Relaxed point defects in SrP3 (C2/m)

Each is one defect in a periodic cell, named by the atoms that it adds and removes. Nearby atoms may have rearranged, and its site needn't be the most stable one. Unless it was free, the lattice is the bulk crystal's, which may come from another functional.

One P vacancy (P35Sr12, charge -1), loosely relaxed in r2SCAN:
47
Lattice="-3.7057 3.721 -8.3634 2.0622 -7.442 -8.3611 -11.5357 0 -0.0047" pbc="T T T"
P -8.663 -3.697 -15.572
Sr -1.644 -3.711 -14.693
Sr -5.578 -3.731 -14.427
P -10.101 -3.688 -13.864
P -9.467 -1.952 -12.702
P -3.803 -1.722 -12.685
P -7.389 -5.517 -12.37
P -7.316 -1.991 -12.308
P -13.209 -1.769 -12.17
P -6.781 -3.784 -11.202
P -12.646 0.06 -11.104
Sr -5.496 0.074 -10.667
Sr -11.258 -3.76 -10.634
Sr -3.713 -3.706 -10.399
Sr -9.564 -0.067 -10.275
P -8.181 -3.708 -9.458
P -2.545 0.214 -9.447
P -7.718 -5.591 -8.486
P -1.894 -5.516 -8.499
P -7.738 1.891 -8.518
P -13.459 2.093 -8.545
P -7.604 -1.871 -8.419
P -5.5 -5.579 -8.252
P -5.373 -1.859 -8.27
P 0.315 -5.619 -8.209
P -11.398 -1.92 -8.239
P -11.271 1.874 -8.214
P -5.519 1.903 -8.222
P -10.674 -3.714 -7.236
P -4.956 0.031 -7.249
Sr -9.485 -0.111 -6.422
Sr -1.795 -0.096 -6.397
Sr -3.767 -3.848 -6.284
Sr -7.718 -3.793 -5.985
P -0.621 -3.713 -5.573
P -6.384 0.007 -5.538
P -0.049 -1.924 -4.459
P -5.804 -1.766 -4.384
P -5.768 1.76 -4.391
P -11.611 1.954 -4.408
P -9.442 -1.979 -4.073
P -3.608 1.729 -4.05
P -3.648 -1.764 -4.047
P -3.048 -0.019 -2.888
Sr -7.598 -0.043 -2.328
Sr -11.516 -0.044 -2.035
P -4.491 0.05 -1.177

One P vacancy (P35Sr12, charge -3), loosely relaxed in r2SCAN:
47
Lattice="-3.7057 3.721 -8.3634 2.0622 -7.442 -8.3611 -11.5357 0 -0.0047" pbc="T T T"
P -9.089 -3.737 -15.396
Sr -1.44 -3.699 -14.837
Sr -5.756 -3.723 -14.337
P -3.742 -1.822 -12.77
P -9.51 -1.692 -12.698
P -1.57 -5.647 -12.356
P -13.125 -1.813 -12.407
P -7.398 -1.885 -12.282
P -7.362 -5.57 -12.206
P -12.569 -0.04 -11.263
P -6.785 -3.699 -11.243
Sr -11.02 -3.711 -10.938
Sr -5.525 -0.017 -10.678
Sr -3.723 -3.74 -10.333
Sr -9.474 0.04 -10.336
P -8.175 -3.67 -9.49
P -2.468 -0.05 -9.537
P -1.936 -5.589 -8.454
P -7.658 -5.519 -8.469
P -1.957 -1.894 -8.491
P -13.41 1.813 -8.543
P -7.653 1.873 -8.473
P -7.7 -1.813 -8.435
P -5.45 -5.608 -8.286
P 0.29 -5.591 -8.333
P -11.267 -1.888 -8.283
P -11.213 1.848 -8.293
P -5.48 -1.844 -8.211
P -5.43 1.905 -8.24
P -10.754 -3.751 -7.277
P -4.951 0.042 -7.217
Sr -3.806 -3.811 -6.315
Sr -9.565 0.084 -6.314
Sr -1.817 0.042 -6.053
Sr -7.613 -3.723 -6.025
P -0.653 -3.792 -5.548
P -6.402 0.091 -5.51
P -0.099 -2.014 -4.439
P -5.839 -1.693 -4.402
P -5.785 1.84 -4.387
P -11.526 1.713 -4.332
P -9.475 -2.002 -4.033
P -3.678 -1.732 -4.009
P -3.059 0.007 -2.861
Sr -7.567 -0.023 -2.262
Sr -11.47 -0.024 -2.012
P -4.501 0 -1.125

One P vacancy (P35Sr12, charge -2, atomic moments summing to 0.5 μB), loosely relaxed in r2SCAN:
47
Lattice="-3.7057 3.721 -8.3634 2.0622 -7.442 -8.3611 -11.5357 0 -0.0047" pbc="T T T"
P -9.076 -3.747 -15.435
Sr -1.441 -3.718 -14.83
Sr -5.693 -3.716 -14.389
P -3.74 -1.793 -12.762
P -9.505 -1.792 -12.657
P -1.571 -5.659 -12.367
P -13.121 -1.804 -12.423
P -7.388 -5.493 -12.277
P -7.404 -1.943 -12.334
P -12.555 -0.042 -11.264
P -6.779 -3.694 -11.204
Sr -11.115 -3.698 -10.813
Sr -5.523 -0.038 -10.67
Sr -3.719 -3.741 -10.344
Sr -9.485 0.055 -10.329
P -2.456 -0.063 -9.551
P -8.199 -3.669 -9.495
P -13.425 1.81 -8.555
P -1.926 -5.574 -8.47
P -7.656 -5.538 -8.51
P -1.937 -1.903 -8.503
P -7.691 -1.807 -8.46
P -7.667 1.864 -8.479
P -5.453 -5.595 -8.279
P 0.296 -5.598 -8.285
P -11.229 1.841 -8.306
P -11.254 -1.867 -8.243
P -5.477 -1.864 -8.207
P -5.447 1.888 -8.239
P -10.741 -3.741 -7.253
P -4.96 0.025 -7.216
Sr -3.786 -3.801 -6.33
Sr -9.544 0.087 -6.327
Sr -7.608 -3.733 -6.056
Sr -1.834 0.033 -6.07
P -0.652 -3.76 -5.536
P -6.405 0.063 -5.51
P -0.067 -1.999 -4.409
P -5.832 -1.707 -4.384
P -5.784 1.817 -4.389
P -11.545 1.847 -4.294
P -9.445 -1.989 -4.026
P -3.672 -1.752 -4
P -3.068 0 -2.862
Sr -7.575 0.005 -2.258
Sr -11.501 -0.028 -2.01
P -4.499 0.005 -1.127

One interstitial Sr atom (P36Sr13, charge +2), loosely relaxed in r2SCAN:
49
Lattice="-3.7057 3.721 -8.3634 2.0622 -7.442 -8.3611 -11.5357 0 -0.0047" pbc="T T T"
P -8.518 -3.682 -15.572
Sr -1.482 -3.576 -14.762
Sr -5.449 -3.686 -14.544
P -9.955 -3.622 -13.883
P -9.37 -5.364 -12.707
P -9.278 -1.907 -12.727
P -3.619 -1.759 -12.736
P -7.226 -5.5 -12.463
P -7.139 -2.002 -12.336
P -13.021 -1.825 -12.299
P -6.614 -3.809 -11.236
P -12.378 -0.104 -11.154
Sr -5.348 0.042 -10.799
Sr -11.135 -3.714 -10.698
Sr -3.598 -3.636 -10.356
Sr -9.382 -0.02 -10.366
P -8.136 -3.962 -9.632
P -2.31 -0.005 -9.46
P -7.846 2.107 -8.723
P -1.763 -5.409 -8.605
P -7.845 -2.093 -8.592
P -7.505 -5.727 -8.546
P -1.864 -1.855 -8.397
P -13.387 1.854 -8.429
P 0.413 -5.591 -8.271
P -5.641 -1.862 -8.337
P -5.644 1.917 -8.349
P -5.322 -5.536 -8.217
P -11.156 -1.875 -8.218
P -11.144 1.88 -8.223
P -6.438 0.033 -7.602
P -10.586 -3.753 -7.231
Sr -3.869 0.026 -6.656
Sr -9.21 -0.058 -6.384
Sr -3.525 -3.833 -6.326
Sr -7.474 -3.807 -6.1
Sr -12.494 -0.031 -6.105
P -0.426 -3.688 -5.486
P -6.399 0.124 -5.19
P -5.43 1.908 -4.483
P -5.612 -1.717 -4.402
P -11.221 -1.988 -4.328
P -3.247 1.732 -4.227
P -3.438 -1.701 -4.107
P -9.098 -2.047 -3.939
P -2.862 0.039 -2.922
Sr -7.476 0.093 -2.284
Sr -11.353 0.04 -2.048
P -4.433 0.271 -1.366

One interstitial Sr atom (P36Sr13, charge +1, atomic moments summing to 0.3 μB), loosely relaxed in r2SCAN:
49
Lattice="-3.7057 3.721 -8.3634 2.0622 -7.442 -8.3611 -11.5357 0 -0.0047" pbc="T T T"
P -8.521 -3.69 -15.579
Sr -1.488 -3.578 -14.761
Sr -5.443 -3.682 -14.539
P -9.95 -3.658 -13.873
P -9.312 -1.909 -12.754
P -3.6 -1.79 -12.75
P -9.328 -5.395 -12.712
P -7.184 -5.5 -12.448
P -7.172 -1.965 -12.335
P -13.002 -1.83 -12.294
P -6.614 -3.775 -11.25
P -12.385 -0.081 -11.174
Sr -5.349 0.022 -10.788
Sr -11.13 -3.728 -10.706
Sr -3.581 -3.649 -10.368
Sr -9.375 -0.033 -10.381
P -8.133 -3.95 -9.638
P -2.315 -0.004 -9.465
P -7.823 2.096 -8.728
P -1.762 -5.422 -8.6
P -7.834 -2.08 -8.598
P -7.507 -5.715 -8.546
P -1.868 -1.85 -8.397
P -13.394 1.851 -8.426
P 0.419 -5.586 -8.272
P -5.629 -1.871 -8.324
P -5.626 1.924 -8.344
P -5.322 -5.544 -8.228
P -11.16 -1.873 -8.218
P -11.148 1.875 -8.235
P -6.435 0.032 -7.579
P -10.597 -3.75 -7.221
Sr -3.878 0.036 -6.599
Sr -9.207 -0.039 -6.385
Sr -3.546 -3.813 -6.332
Sr -7.48 -3.775 -6.093
Sr -12.491 -0.022 -6.108
P -0.438 -3.708 -5.469
P -6.374 0.076 -5.17
P -5.48 1.956 -4.494
P -5.572 -1.808 -4.414
P -11.27 -1.979 -4.328
P -3.308 1.796 -4.197
P -3.407 -1.714 -4.082
P -9.148 -2.016 -3.939
P -2.854 0.073 -2.959
Sr -7.465 0.076 -2.303
Sr -11.348 0.034 -2.052
P -4.417 0.261 -1.374

One interstitial P atom (P37Sr12, charge +1), loosely relaxed in r2SCAN:
49
Lattice="-3.7057 3.721 -8.3634 2.0622 -7.442 -8.3611 -11.5357 0 -0.0047" pbc="T T T"
P -8.634 -3.697 -15.572
Sr -1.627 -3.683 -14.674
Sr -5.56 -3.649 -14.386
P -10.086 -3.726 -13.877
P -9.525 -1.989 -12.694
P -3.644 -1.798 -12.61
P -7.332 -5.475 -12.327
P -7.382 -1.958 -12.312
P -13.045 -1.764 -12.156
P -6.797 -3.714 -11.178
P -12.506 0.125 -11.23
Sr -5.521 0.04 -10.756
Sr -11.247 -3.878 -10.705
Sr -9.448 0.025 -10.388
Sr -3.801 -3.755 -10.328
P -2.548 0.589 -9.772
P -8.237 -3.712 -9.477
P -2.937 -1.254 -8.754
P -7.721 -5.585 -8.498
P -1.893 -5.537 -8.529
P -7.691 1.903 -8.507
P -13.354 2.138 -8.473
P -7.821 -1.835 -8.401
P -5.617 -1.879 -8.307
P -5.498 1.849 -8.269
P 0.288 -5.745 -8.222
P -5.498 -5.58 -8.233
P -10.968 -2.118 -8.184
P -11.186 1.857 -8.231
P -1.494 -2.523 -8.056
P -5.049 -0.019 -7.245
P -10.569 -3.991 -7.103
Sr -9.443 0.054 -6.365
Sr -3.707 -3.809 -6.319
Sr -1.916 0.07 -6.106
Sr -7.597 -3.773 -6.049
P -0.559 -3.841 -5.471
P -6.435 0.006 -5.503
P -0.02 -1.954 -4.523
P -5.816 -1.759 -4.393
P -5.828 1.781 -4.413
P -11.53 1.945 -4.402
P -9.399 -1.943 -4.169
P -3.663 -1.75 -4.053
P -3.677 1.735 -4.042
P -3.049 -0.01 -2.897
Sr -7.585 -0.017 -2.326
Sr -11.501 -0.037 -2.056
P -4.489 0.009 -1.195

One interstitial P atom (P37Sr12, charge +3), loosely relaxed in r2SCAN:
49
Lattice="-3.7057 3.721 -8.3634 2.0622 -7.442 -8.3611 -11.5357 0 -0.0047" pbc="T T T"
P -8.82 -3.985 -15.465
Sr -1.56 -3.693 -14.709
Sr -5.069 -3.175 -14.439
P -10.181 -3.727 -13.758
P -9.479 -1.966 -12.721
P -9.713 -5.504 -12.628
P -3.528 -1.659 -12.587
P -7.56 -5.474 -12.375
P -7.327 -1.981 -12.389
P -12.948 -1.696 -12.311
P -6.779 -3.721 -11.235
P -12.477 0.044 -11.107
Sr -11.328 -3.773 -10.685
Sr -5.516 -0.008 -10.744
Sr -3.733 -3.752 -10.42
Sr -9.472 0.012 -10.382
P -8.139 -3.779 -9.502
P -2.504 -0.031 -9.54
P -1.871 -5.473 -8.595
P -7.581 -5.679 -8.5
P -7.673 -1.891 -8.498
P -2.002 -1.894 -8.487
P -13.548 1.836 -8.49
P -7.715 1.957 -8.549
P -11.353 -1.908 -8.351
P 0.317 -5.578 -8.27
P -5.49 -1.854 -8.296
P -5.573 1.902 -8.262
P -11.4 1.677 -8.231
P -5.371 -5.723 -8.149
P -10.73 -3.695 -7.239
P -5.045 0.012 -7.226
Sr -3.683 -3.684 -6.355
Sr -9.567 -0.467 -6.418
P -9.126 2.359 -6.123
Sr -7.586 -3.739 -6.035
Sr -1.964 -0.016 -6.049
P -6.489 0 -5.553
P -0.551 -3.732 -5.477
P -5.896 1.801 -4.479
P -0.031 -1.941 -4.362
P -5.842 -1.722 -4.368
P -3.746 1.782 -4.064
P -3.695 -1.753 -3.986
P -9.425 -1.968 -3.897
P -3.095 0.05 -2.924
Sr -7.591 0.006 -2.333
Sr -11.609 -0.055 -1.969
P -4.504 0.092 -1.234

One interstitial P atom (P37Sr12, charge -1), loosely relaxed in r2SCAN:
49
Lattice="-3.7057 3.721 -8.3634 2.0622 -7.442 -8.3611 -11.5357 0 -0.0047" pbc="T T T"
P -8.624 -3.685 -15.542
Sr -1.655 -3.679 -14.66
Sr -5.549 -3.689 -14.418
P -10.093 -3.721 -13.855
P -9.515 -1.982 -12.681
P -3.616 -1.795 -12.675
P -7.357 -5.467 -12.334
P -7.364 -1.969 -12.308
P -13.022 -1.726 -12.186
P -6.782 -3.725 -11.171
P -12.504 0.166 -11.244
Sr -5.475 0.023 -10.718
Sr -11.266 -3.81 -10.62
Sr -9.455 -0.006 -10.352
Sr -3.719 -3.769 -10.336
P -2.536 0.596 -9.755
P -8.243 -3.734 -9.467
P -2.979 -1.291 -8.982
P -7.702 -5.615 -8.509
P -1.937 -5.598 -8.547
P -7.671 1.809 -8.49
P -13.344 2.164 -8.466
P -7.863 -1.869 -8.392
P -5.626 -1.865 -8.305
P 0.278 -5.692 -8.218
P -5.481 -5.573 -8.21
P -11.011 -2.006 -8.196
P -11.177 1.888 -8.222
P -5.467 1.853 -8.2
P -1.572 -2.506 -7.997
P -10.593 -3.896 -7.151
P -5.009 -0.045 -7.213
Sr -9.453 0.059 -6.376
Sr -3.677 -3.778 -6.309
Sr -1.933 -0.024 -6.253
Sr -7.601 -3.766 -6.065
P -0.568 -3.809 -5.469
P -6.453 0.001 -5.505
P -0.024 -1.93 -4.512
P -5.812 -1.755 -4.377
P -5.806 1.753 -4.384
P -11.572 1.933 -4.388
P -9.396 -1.909 -4.186
P -3.651 -1.775 -4.041
P -3.646 1.727 -4.04
P -3.065 -0.032 -2.888
Sr -7.576 -0.002 -2.328
Sr -11.522 -0.054 -2.038
P -4.478 -0.055 -1.15

One interstitial P atom (P37Sr12, charge -3), loosely relaxed in r2SCAN:
49
Lattice="-3.7057 3.721 -8.3634 2.0622 -7.442 -8.3611 -11.5357 0 -0.0047" pbc="T T T"
P -8.587 -3.663 -15.635
Sr -1.522 -3.389 -14.994
Sr -5.572 -3.575 -14.518
P -10.033 -3.555 -13.925
P -9.366 -1.778 -12.835
P -3.565 -1.738 -12.773
P -9.574 -5.318 -12.729
P -7.4 -5.45 -12.457
P -1.359 -4.663 -12.486
P -7.215 -1.915 -12.402
P -12.942 -1.607 -12.324
P -6.679 -3.73 -11.36
P -12.53 0.186 -11.219
Sr -11.043 -3.502 -10.678
Sr -3.496 -3.834 -10.554
Sr -5.413 0.014 -10.593
Sr -9.431 0.111 -10.316
P -8.07 -3.701 -9.612
P -2.383 0.054 -9.444
P -1.877 -5.614 -8.632
P -7.646 -1.829 -8.619
P -7.521 -5.486 -8.53
P 0.321 -5.509 -8.385
P -1.869 -1.798 -8.432
P -13.456 1.902 -8.387
P -5.297 -5.524 -8.328
P -7.635 1.738 -8.283
P -5.454 -1.921 -8.242
P -11.191 -1.779 -8.206
P -11.234 1.913 -8.242
P -5.432 1.781 -8.078
P -10.691 -3.684 -7.277
P -5.029 -0.102 -7.089
Sr -3.612 -3.671 -6.4
Sr -9.63 0.084 -6.337
Sr -7.594 -3.475 -6.046
P -6.696 -0.243 -5.647
Sr -2.289 0.282 -5.624
P -0.551 -3.731 -5.518
P -6.56 1.61 -4.656
P -0.105 -1.886 -4.428
P -5.75 -1.753 -4.258
P -9.521 -1.78 -3.958
P -3.624 -2.024 -3.835
P -4.623 1.1 -3.8
P -2.783 -0.451 -2.638
Sr -7.51 0.001 -2.323
Sr -11.42 0.074 -2.067
P -4.366 -0.19 -1.148

One interstitial P atom (P37Sr12, charge +2, atomic moments summing to 0.5 μB), loosely relaxed in r2SCAN:
49
Lattice="-3.7057 3.721 -8.3634 2.0622 -7.442 -8.3611 -11.5357 0 -0.0047" pbc="T T T"
P -8.831 -3.984 -15.453
Sr -1.561 -3.709 -14.723
Sr -5.052 -3.233 -14.484
P -10.203 -3.704 -13.75
P -9.471 -1.948 -12.717
P -9.783 -5.47 -12.592
P -3.55 -1.663 -12.604
P -7.32 -1.984 -12.378
P -7.621 -5.461 -12.348
P -12.966 -1.702 -12.322
P -6.798 -3.728 -11.211
P -12.485 0.041 -11.125
Sr -5.51 -0.003 -10.725
Sr -11.357 -3.735 -10.649
Sr -3.73 -3.751 -10.414
Sr -9.461 0.022 -10.378
P -8.155 -3.763 -9.475
P -2.493 -0.026 -9.532
P -1.88 -5.491 -8.612
P -7.685 1.931 -8.582
P -7.593 -5.671 -8.504
P -7.676 -1.875 -8.488
P -2.005 -1.898 -8.507
P -13.555 1.851 -8.506
P 0.32 -5.59 -8.275
P -11.343 -1.898 -8.308
P -5.482 -1.869 -8.287
P -5.525 1.89 -8.266
P -11.396 1.679 -8.219
P -5.369 -5.716 -8.128
P -10.734 -3.709 -7.249
P -5.018 0.004 -7.241
Sr -3.687 -3.697 -6.363
Sr -9.548 -0.432 -6.435
Sr -1.945 -0.019 -6.082
P -9.167 2.376 -6.055
Sr -7.589 -3.743 -6.049
P -6.466 0.005 -5.557
P -0.564 -3.729 -5.487
P -5.877 1.797 -4.469
P -0.022 -1.941 -4.374
P -5.836 -1.727 -4.381
P -3.724 1.778 -4.072
P -3.686 -1.758 -4.006
P -9.414 -1.966 -3.925
P -3.084 0.036 -2.934
Sr -7.59 0.002 -2.314
Sr -11.59 -0.048 -1.98
P -4.492 0.062 -1.235

One interstitial P atom (P37Sr12, charge -2, atomic moments summing to 0.5 μB), loosely relaxed in r2SCAN:
49
Lattice="-3.7057 3.721 -8.3634 2.0622 -7.442 -8.3611 -11.5357 0 -0.0047" pbc="T T T"
P -8.592 -3.664 -15.633
Sr -1.543 -3.394 -14.986
Sr -5.582 -3.548 -14.528
P -10.022 -3.559 -13.917
P -9.365 -1.794 -12.821
P -3.598 -1.718 -12.772
P -9.55 -5.329 -12.731
P -1.391 -4.686 -12.477
P -7.387 -5.467 -12.437
P -7.21 -1.927 -12.394
P -12.978 -1.619 -12.312
P -6.673 -3.737 -11.339
P -12.536 0.161 -11.19
Sr -11.034 -3.526 -10.674
Sr -5.438 0.052 -10.609
Sr -3.527 -3.711 -10.483
Sr -9.437 0.095 -10.314
P -8.066 -3.699 -9.603
P -2.394 0.059 -9.427
P -1.878 -5.614 -8.653
P -7.636 -1.83 -8.61
P -7.526 -5.498 -8.531
P 0.314 -5.515 -8.377
P -1.864 -1.773 -8.386
P -13.456 1.912 -8.38
P -5.308 -5.523 -8.319
P -5.439 -1.921 -8.262
P -7.617 1.751 -8.298
P -11.181 -1.784 -8.216
P -11.237 1.91 -8.246
P -5.416 1.79 -8.076
P -10.685 -3.688 -7.283
P -5.008 -0.101 -7.108
Sr -3.612 -3.691 -6.408
Sr -9.611 0.072 -6.349
Sr -7.597 -3.515 -6.054
P -6.668 -0.256 -5.659
Sr -2.209 0.245 -5.669
P -0.552 -3.714 -5.535
P -6.538 1.63 -4.711
P -0.071 -1.892 -4.437
P -5.793 -1.758 -4.256
P -9.485 -1.815 -3.962
P -3.665 -2.005 -3.896
P -4.689 1.158 -3.724
P -2.792 -0.467 -2.672
Sr -7.517 0.02 -2.319
Sr -11.415 0.06 -2.071
P -4.353 -0.202 -1.154

Sr in place of one P atom (P35Sr13, charge +1), loosely relaxed in r2SCAN:
48
Lattice="-3.7057 3.721 -8.3634 2.0622 -7.442 -8.3611 -11.5357 0 -0.0047" pbc="T T T"
Sr -8.193 -3.676 -15.145
Sr -1.505 -3.766 -14.778
Sr -5.086 -3.759 -14.379
P -10.444 -3.764 -13.446
P -9.54 -1.915 -12.722
P -3.732 -1.694 -12.732
P -7.363 -1.978 -12.555
P -9.487 -5.478 -12.539
P -7.301 -5.407 -12.495
P -13.131 -1.756 -12.426
P -6.741 -3.653 -11.316
P -12.541 -0.035 -11.244
Sr -5.551 -0.018 -10.75
Sr -11.348 -3.706 -10.632
Sr -3.715 -3.672 -10.41
Sr -9.52 0.003 -10.394
P -8.271 -3.638 -9.686
P -2.51 -0.05 -9.613
P -7.645 -5.47 -8.634
P -7.676 -1.846 -8.559
P -5.52 -5.248 -8.485
P -1.917 -1.834 -8.487
P -13.399 1.767 -8.535
P -1.967 -5.617 -8.415
P -11.281 1.531 -8.357
P -7.76 1.853 -8.419
P -5.491 -1.859 -8.308
P -11.258 -1.828 -8.262
P 0.248 -5.638 -8.216
P -5.545 1.866 -8.244
P -10.751 -3.728 -7.249
P -4.979 0.004 -7.233
Sr -3.68 -3.596 -6.411
Sr -9.431 -0.086 -6.362
Sr -7.641 -3.745 -6.118
Sr -1.827 0.05 -6.029
P -0.632 -3.683 -5.537
P -6.379 0.014 -5.51
P -0.018 -1.938 -4.397
P -5.841 -1.766 -4.389
P -5.727 1.716 -4.323
P -9.405 -1.987 -4.016
P -3.698 -1.798 -3.965
P -3.602 1.697 -3.936
P -3.083 -0.076 -2.811
Sr -7.621 -0.016 -2.273
Sr -11.597 -0.086 -1.983
P -4.545 -0.019 -1.127

Sr in place of one P atom (P35Sr13, charge +3), loosely relaxed in r2SCAN:
48
Lattice="-3.7057 3.721 -8.3634 2.0622 -7.442 -8.3611 -11.5357 0 -0.0047" pbc="T T T"
P -8.083 -3.682 -16.429
Sr -2.008 -3.704 -14.674
Sr -5.529 -3.671 -14.541
Sr -10.093 -3.767 -14.361
P -3.724 -1.768 -12.722
P -7.472 -5.101 -12.578
P -7.535 -2.278 -12.544
P -9.556 -1.743 -12.417
P -13.112 -1.78 -12.321
P -12.551 -0.006 -11.171
P -6.75 -3.7 -11.043
Sr -5.562 -0.109 -10.662
Sr -11.243 -3.728 -10.609
Sr -3.644 -3.634 -10.366
Sr -9.525 0.111 -10.219
P -8.222 -3.72 -9.427
P -2.429 -0.039 -9.448
P -1.919 -5.519 -8.555
P -7.624 -5.668 -8.53
P -7.694 -1.825 -8.453
P -7.681 1.858 -8.521
P -1.926 -1.885 -8.432
P -13.394 1.861 -8.428
P -5.43 -5.529 -8.25
P -11.195 1.861 -8.297
P 0.253 -5.569 -8.21
P -5.493 -1.909 -8.181
P -11.264 -1.831 -8.174
P -5.496 1.814 -8.243
P -10.76 -3.706 -7.176
P -4.986 -0.025 -7.188
Sr -3.716 -3.7 -6.309
Sr -9.511 -0.036 -6.26
Sr -7.683 -3.642 -5.985
Sr -1.883 -0.09 -5.989
P -0.651 -3.733 -5.473
P -6.396 0.046 -5.471
P -5.753 1.831 -4.391
P -0.095 -1.992 -4.313
P -5.852 -1.718 -4.317
P -3.702 -1.809 -3.962
P -11.507 1.689 -4.02
P -3.591 1.773 -4.034
P -9.487 -1.976 -3.932
P -3.017 -0.024 -2.954
Sr -7.663 0.123 -2.509
Sr -11.587 -0.215 -1.833
P -4.4 0.017 -1.198

Sr in place of one P atom (P35Sr13, charge -1), loosely relaxed in r2SCAN:
48
Lattice="-3.7057 3.721 -8.3634 2.0622 -7.442 -8.3611 -11.5357 0 -0.0047" pbc="T T T"
Sr -8.219 -3.697 -15.144
Sr -1.515 -3.753 -14.807
Sr -5.098 -3.772 -14.407
P -10.473 -3.713 -13.457
P -9.562 -1.905 -12.664
P -3.794 -1.698 -12.705
P -9.55 -5.479 -12.579
P -7.365 -1.988 -12.565
P -7.358 -5.438 -12.482
P -13.181 -1.768 -12.428
P -6.796 -3.676 -11.319
P -12.579 -0.047 -11.252
Sr -5.578 -0.026 -10.69
Sr -11.357 -3.696 -10.605
Sr -3.752 -3.678 -10.373
Sr -9.554 0.016 -10.368
P -8.283 -3.644 -9.637
P -2.522 -0.051 -9.582
P -7.667 -5.506 -8.666
P -7.691 -1.815 -8.572
P -13.427 1.791 -8.568
P -1.924 -1.874 -8.518
P -2.003 -5.616 -8.426
P -5.511 -5.259 -8.437
P -11.278 1.535 -8.382
P -7.784 1.859 -8.434
P 0.229 -5.654 -8.199
P -11.237 -1.849 -8.202
P -5.477 -1.839 -8.237
P -5.549 1.896 -8.218
P -10.769 -3.752 -7.245
P -4.997 0.035 -7.234
Sr -3.734 -3.613 -6.429
Sr -9.485 -0.092 -6.392
Sr -7.62 -3.77 -6.177
Sr -1.823 0.042 -6.097
P -0.663 -3.689 -5.526
P -6.397 0.042 -5.495
P -0.04 -1.936 -4.392
P -5.862 -1.744 -4.376
P -5.726 1.735 -4.302
P -9.421 -1.99 -4.027
P -3.712 -1.804 -3.965
P -3.592 1.697 -3.942
P -3.092 -0.08 -2.808
Sr -7.654 -0.002 -2.2
Sr -11.561 -0.05 -1.989
P -4.567 -0.02 -1.119

Sr in place of one P atom (P35Sr13, charge +2, atomic moments summing to 0.5 μB), loosely relaxed in r2SCAN:
48
Lattice="-3.7057 3.721 -8.3634 2.0622 -7.442 -8.3611 -11.5357 0 -0.0047" pbc="T T T"
P -8.133 -3.683 -16.274
Sr -2.049 -3.701 -14.67
Sr -5.53 -3.666 -14.555
Sr -10.196 -3.785 -14.379
P -3.719 -1.771 -12.715
P -7.45 -5.086 -12.554
P -7.509 -2.311 -12.522
P -9.535 -1.776 -12.438
P -13.105 -1.765 -12.318
P -12.546 0.011 -11.167
P -6.736 -3.712 -10.999
Sr -5.55 -0.1 -10.667
Sr -11.24 -3.726 -10.614
Sr -3.647 -3.654 -10.358
Sr -9.517 0.117 -10.247
P -8.228 -3.735 -9.399
P -2.425 -0.021 -9.436
P -1.938 -5.523 -8.568
P -7.642 -5.668 -8.476
P -7.7 1.871 -8.527
P -1.927 -1.881 -8.438
P -7.694 -1.826 -8.447
P -13.408 1.869 -8.4
P -5.422 -5.505 -8.324
P -11.189 1.841 -8.344
P -5.51 1.826 -8.266
P 0.239 -5.579 -8.225
P -5.487 -1.893 -8.195
P -11.258 -1.842 -8.176
P -10.767 -3.719 -7.184
P -4.984 -0.007 -7.208
Sr -3.741 -3.721 -6.306
Sr -9.512 -0.005 -6.277
Sr -7.687 -3.648 -5.981
Sr -1.887 -0.096 -5.991
P -0.651 -3.739 -5.473
P -6.387 0.046 -5.488
P -5.744 1.824 -4.398
P -0.094 -1.995 -4.317
P -5.826 -1.721 -4.346
P -3.671 -1.799 -3.987
P -11.494 1.714 -4.035
P -3.578 1.77 -4.043
P -9.481 -1.962 -3.935
P -2.994 -0.017 -2.932
Sr -7.581 0.085 -2.444
Sr -11.564 -0.201 -1.836
P -4.456 0.021 -1.24

P in place of one Sr atom (P37Sr11, charge +1), loosely relaxed in r2SCAN:
48
Lattice="-3.7057 3.721 -8.3634 2.0622 -7.442 -8.3611 -11.5357 0 -0.0047" pbc="T T T"
P -8.769 -3.708 -15.492
Sr -1.68 -3.725 -14.701
Sr -5.662 -3.761 -14.393
P -10.191 -3.684 -13.773
P -3.741 -1.764 -12.862
P -9.594 -5.426 -12.593
P -9.534 -1.948 -12.647
P -7.378 -1.971 -12.356
P -13.144 -1.799 -12.353
P -1.659 -5.653 -12.335
P -7.439 -5.528 -12.344
P -6.808 -3.755 -11.252
P -12.575 -0.023 -11.248
Sr -5.501 -0.009 -10.754
Sr -3.447 -3.708 -10.467
Sr -9.488 0.068 -10.406
P -10.429 -3.741 -10.105
P -8.201 -3.742 -9.494
P -2.413 0.004 -9.496
P -7.778 -5.633 -8.499
P -1.848 -5.552 -8.502
P 0.352 -5.412 -8.474
P -11.17 -1.997 -8.456
P -7.744 -1.852 -8.489
P -1.831 -1.85 -8.47
P -13.487 1.884 -8.491
P -7.719 1.859 -8.492
P -5.515 -1.886 -8.336
P -5.508 1.865 -8.282
P -5.56 -5.579 -8.195
P -11.296 1.848 -8.159
P -5.022 -0.023 -7.289
P -10.709 -3.705 -7.164
Sr -3.734 -3.695 -6.406
Sr -9.474 -0.051 -6.391
Sr -7.636 -3.774 -6.023
Sr -1.956 0.107 -6
P -0.678 -3.705 -5.571
P -6.44 -0.002 -5.573
P -0.045 -1.919 -4.494
P -5.847 -1.75 -4.418
P -5.859 1.742 -4.422
P -9.438 -1.981 -4.028
P -3.7 -1.767 -4.006
P -3.113 0.004 -2.879
Sr -7.593 0.003 -2.304
Sr -11.566 -0.072 -2.054
P -4.49 0.005 -1.138
